Relaxed structures from a DFT study of these cases:
- the reaction Hf* + F* + H2(g) → HfH* + HF(g) at a top Hf atom (originally bonded to already come out onto the surface, 6.3 Å from its site, and has 6 F) on fluorinated monoclinic HfO2(-111), with 18.3 F per nm²
- the reaction HfH* + 3 F* → Hf vacancy + HfHF3(g) at a top Hf atom (originally bonded to already come out onto the surface, 6.3 Å from its site, and has 6 F) on fluorinated monoclinic HfO2(-111), with 18.3 F per nm²
- the reaction Hf* + 4 F* → Hf vacancy + HfF4(g) at a top Hf atom (originally bonded to already come out onto the surface, 6.3 Å from its site, and has 6 F) on fluorinated monoclinic HfO2(-111), with 18.3 F per nm²
- the reaction Hf* + 4 F* + H2(g) → Hf vacancy + HfHF3(g) + HF(g) at a top Hf atom (originally bonded to already come out onto the surface, 6.3 Å from its site, and has 6 F) on fluorinated monoclinic HfO2(-111), with 18.3 F per nm²
- the reaction Hf* + F* + SiH4(g) → HfH* + SiH3F(g) at a top Hf atom (originally bonded to already come out onto the surface, 6.3 Å from its site, and has 6 F) on fluorinated monoclinic HfO2(-111), with 18.3 F per nm²
- the reaction Hf* + 4 F* + SiH4(g) → Hf vacancy + HfHF3(g) + SiH3F(g) at a top Hf atom (originally bonded to already come out onto the surface, 6.3 Å from its site, and has 6 F) on fluorinated monoclinic HfO2(-111), with 18.3 F per nm²
- a top Hf atom (originally bonded to already come out onto the surface, 6.3 Å from its site, and has 6 F) carrying 1 H (the surface has 1 F fewer) on fluorinated monoclinic HfO2(-111), with 18.3 F per nm²

They can include metastable forms and reference structures, such as a clean host or a free molecule. Learned potentials proposed many of the starting structures, and made any amorphous part.

A slab (47 F, 1 H, 36 Hf and 48 O atoms), relaxed in r2SCAN+rVV10 with the first 48 atoms held:
132
Lattice="11.8704 0 0 -4.9449 11.0328 0 0 0 30" pbc="T T F"
F 9.338 1.95 6.002
F 3.736 5.632 6
F -1.868 9.308 6
F 6.496 1.331 6.55
F 0.893 5.012 6.549
F 7.156 8.689 6.55
F 2.478 2.904 6.79
F 8.741 6.584 6.793
F 3.136 10.257 6.793
F -0.059 2.375 6.91
F 6.208 6.051 6.912
F 0.603 9.726 6.913
F 7.902 3.656 7.112
F 2.297 7.333 7.113
F -3.308 11.009 7.113
F 10.588 0.273 7.436
F 4.982 3.952 7.436
F -0.624 7.63 7.437
O 4.238 0.622 7.831
Hf 9.644 2.478 7.787
O -1.368 4.301 7.831
Hf 4.039 6.155 7.787
O 4.898 7.978 7.832
Hf -1.566 9.832 7.787
Hf 6.326 0.195 8.047
Hf 0.721 3.875 8.045
Hf 6.986 7.552 8.046
Hf 3.796 2.488 8.232
Hf -1.809 6.166 8.234
Hf 4.457 9.844 8.233
F 8.348 0.873 8.5
F 2.743 4.551 8.499
F -2.862 8.229 8.502
Hf 0.484 0.349 8.714
Hf 6.749 4.027 8.713
Hf 1.143 7.705 8.713
F 1.806 2.053 8.871
O 5.873 2.157 8.941
F 8.072 5.729 8.873
O 0.267 5.835 8.941
F 2.467 9.407 8.875
O 6.533 9.512 8.942
O -0.677 2.062 9.205
O 5.588 5.74 9.205
O -0.017 9.419 9.206
O 8.494 3.226 9.455
O 2.889 6.904 9.455
O -2.716 10.583 9.456
O 3.787 2.894 10.178
O -1.814 6.575 10.174
O 4.481 10.277 10.176
O 6.598 0.196 10.467
O 0.966 3.81 10.467
O 7.286 7.561 10.508
O 0.226 0.261 10.81
O 6.486 3.932 10.807
O 0.853 7.637 10.807
Hf 5.499 1.967 11.049
Hf -0.099 5.641 11.084
Hf 6.16 9.318 11.099
Hf -0.297 2.291 11.248
O 4.89 7.765 11.236
O 4.2 0.432 11.279
O -1.388 4.069 11.336
Hf 5.964 5.983 11.298
Hf 0.367 9.669 11.317
Hf 8.529 3.493 11.53
O 4.038 5.348 11.511
Hf 2.912 7.131 11.507
Hf -2.669 10.838 11.513
O 9.628 1.686 11.576
O -1.584 9.043 11.568
Hf 8.356 0.1 11.724
Hf 2.722 3.832 11.759
Hf -2.857 7.458 11.75
O 7.995 5.535 12.044
O 2.415 9.221 11.985
O 1.74 1.836 12.105
O 1.656 5.589 12.117
O 7.209 1.887 12.299
O -3.969 9.287 12.367
O 4.52 2.921 12.619
O -1.182 6.5 12.631
O 5.136 10.216 12.649
F -0.273 2.445 13.353
O 5.874 6.112 13.393
O 0.449 10.026 13.372
O 3.43 7.482 13.529
O 8.679 3.629 13.636
O -2.278 10.975 13.649
O 2.426 3.652 13.886
O -3.238 7.302 13.884
O 3.105 11.018 13.903
F 0.796 7.491 13.997
Hf 2.158 9.059 14.075
Hf 1.455 1.66 14.199
Hf 7.666 5.365 14.156
F 0.091 4.977 14.27
O 0.209 0.053 14.448
Hf 7.707 2.041 14.472
Hf 4.524 3.254 14.523
F 6.134 8.633 14.464
F 5.599 1.32 14.571
Hf -1.116 6.766 14.594
Hf -3.504 9.317 14.556
Hf 5.173 10.608 14.629
O 6.449 3.705 14.706
F 9.746 1.536 14.928
Hf 4.722 6.887 14.994
O -1.483 8.712 14.998
Hf -0.663 10.59 15.133
F 3.329 1.779 15.332
O 3.974 5.03 15.28
F 9.391 5.486 15.433
F 3.831 9.135 15.358
Hf 1.78 5.029 15.497
F 0.928 2.896 15.708
F 6.639 6.156 15.732
F 1.107 9.534 15.741
F 2.593 6.929 15.799
F -2.65 10.649 15.986
F 0.151 6.295 16.191
F 7.588 1.744 16.344
F 7.746 8.616 16.33
F 5.683 10.284 16.58
F 4.692 0.241 16.853
F 5.078 7.649 16.85
F 2.064 4.519 17.266
Hf 6.409 8.84 18.098
H 7.214 7.274 18.601
F -4.223 10.1 18.74
F 5.019 8.988 19.349

A slab (47 F, 1 H, 36 Hf and 48 O atoms), relaxed in r2SCAN+rVV10 with the first 48 atoms held:
132
Lattice="11.8704 0 0 -4.9449 11.0328 0 0 0 30" pbc="T T F"
F 9.338 1.95 6.002
F 3.736 5.632 6
F -1.868 9.308 6
F 6.496 1.331 6.55
F 0.893 5.012 6.549
F 7.156 8.689 6.55
F 2.478 2.904 6.79
F 8.741 6.584 6.793
F 3.136 10.257 6.793
F -0.059 2.375 6.91
F 6.208 6.051 6.912
F 0.603 9.726 6.913
F 7.902 3.656 7.112
F 2.297 7.333 7.113
F -3.308 11.009 7.113
F 10.588 0.273 7.436
F 4.982 3.952 7.436
F -0.624 7.63 7.437
O 4.238 0.622 7.831
Hf 9.644 2.478 7.787
O -1.368 4.301 7.831
Hf 4.039 6.155 7.787
O 4.898 7.978 7.832
Hf -1.566 9.832 7.787
Hf 6.326 0.195 8.047
Hf 0.721 3.875 8.045
Hf 6.986 7.552 8.046
Hf 3.796 2.488 8.232
Hf -1.809 6.166 8.234
Hf 4.457 9.844 8.233
F 8.348 0.873 8.5
F 2.743 4.551 8.499
F -2.862 8.229 8.502
Hf 0.484 0.349 8.714
Hf 6.749 4.027 8.713
Hf 1.143 7.705 8.713
F 1.806 2.053 8.871
O 5.873 2.157 8.941
F 8.072 5.729 8.873
O 0.267 5.835 8.941
F 2.467 9.407 8.875
O 6.533 9.512 8.942
O -0.677 2.062 9.205
O 5.588 5.74 9.205
O -0.017 9.419 9.206
O 8.494 3.226 9.455
O 2.889 6.904 9.455
O -2.716 10.583 9.456
O 3.787 2.895 10.178
O -1.813 6.575 10.175
O 4.481 10.278 10.176
O 6.598 0.198 10.466
O 0.967 3.809 10.468
O 7.287 7.561 10.508
O 0.226 0.26 10.81
O 6.486 3.932 10.807
O 0.853 7.637 10.807
Hf 5.499 1.968 11.05
Hf -0.098 5.64 11.083
Hf 6.16 9.317 11.099
Hf -0.298 2.291 11.248
O 4.89 7.766 11.234
O 4.199 0.432 11.28
O -1.388 4.069 11.337
Hf 5.966 5.983 11.297
Hf 0.366 9.67 11.317
Hf 8.53 3.492 11.531
O 4.038 5.35 11.514
Hf 2.911 7.133 11.507
Hf -2.668 10.838 11.513
O 9.628 1.686 11.577
O -1.584 9.043 11.569
Hf 8.356 0.1 11.724
Hf 2.723 3.832 11.761
Hf -2.856 7.457 11.75
O 8 5.533 12.043
O 2.412 9.226 11.983
O 1.74 1.836 12.107
O 1.656 5.589 12.117
O 7.209 1.886 12.301
O -3.968 9.287 12.366
O 4.519 2.919 12.621
O -1.179 6.499 12.632
O 5.136 10.217 12.649
F -0.276 2.443 13.354
O 5.885 6.118 13.386
O 0.447 10.027 13.373
O 3.42 7.49 13.522
O 8.681 3.629 13.638
O -2.281 10.971 13.651
O 2.428 3.652 13.889
O -3.237 7.3 13.882
O 3.106 11.015 13.908
F 0.796 7.492 14.003
Hf 2.155 9.062 14.076
Hf 1.453 1.659 14.199
Hf 7.664 5.366 14.158
F 0.093 4.976 14.274
O 0.207 0.052 14.451
Hf 7.708 2.042 14.474
Hf 4.523 3.25 14.527
F 6.146 8.636 14.453
F 5.6 1.319 14.578
Hf -1.114 6.765 14.594
Hf -3.507 9.315 14.553
Hf 5.173 10.6 14.627
O 6.447 3.706 14.698
F 9.745 1.527 14.936
Hf 4.715 6.882 14.982
O -1.484 8.71 14.998
Hf -0.667 10.587 15.134
F 3.326 1.772 15.333
O 3.976 5.024 15.292
F 9.388 5.489 15.437
F 3.84 9.118 15.361
Hf 1.782 5.028 15.504
F 0.927 2.894 15.709
F 6.628 6.156 15.736
F 1.106 9.536 15.743
F 2.602 6.927 15.806
F -2.659 10.639 15.988
F 0.153 6.295 16.193
F 7.584 1.767 16.348
F 7.755 8.581 16.331
F 5.692 10.258 16.579
H 5.092 7.652 16.688
F 4.683 0.235 16.856
F 2.061 4.513 17.272
Hf 6.313 8.722 17.999
F 6.918 7.034 18.591
F -4.364 9.946 18.805
F 4.728 8.981 18.984

A molecule (3 F, 1 H and 1 Hf atoms), relaxed in r2SCAN+rVV10:
5
pbc="F F F"
Hf 0.031 0.007 -0.02
H -1.477 -0.337 0.948
F 0.869 -1.648 -0.331
F -0.522 0.827 -1.62
F 1.099 1.151 1.023
